Relaxed structures from a DFT study of gaseous Al(CF3); name: (trifluoromethyl)aluminium

They can include metastable forms and fragments. An ion may have rearranged or come apart. Learned potentials proposed many of the starting structures.

The neutral form of Al(CF3) (1 Al, 1 C and 3 F atoms, singlet), relaxed in ωB97X-D3(BJ):
5
pbc="F F F"
Al 0.824 -1.816 0.009
F -0.916 0.273 -1.033
C -0.042 0.09 0.001
F 0.882 1.09 -0.112
F -0.749 0.364 1.136

The cation of Al(CF3) (1 Al, 1 C and 3 F atoms, charge +1, doublet), relaxed in ωB97X-D3(BJ):
5
pbc="F F F"
Al 0.861 1.769 0.643
F 0.017 -0.22 -1.38
C -0.1 -0.204 -0.074
F -1.352 -0.172 0.313
F 0.574 -1.173 0.498

The anion of Al(CF3) (1 Al, 1 C and 3 F atoms, charge -1, doublet), relaxed in ωB97X-D3(BJ):
5
pbc="F F F"
Al 0.835 -1.897 0.068
F -0.922 0.326 -1.046
C -0.021 0.076 -0.026
F 0.856 1.143 -0.121
F -0.747 0.352 1.125
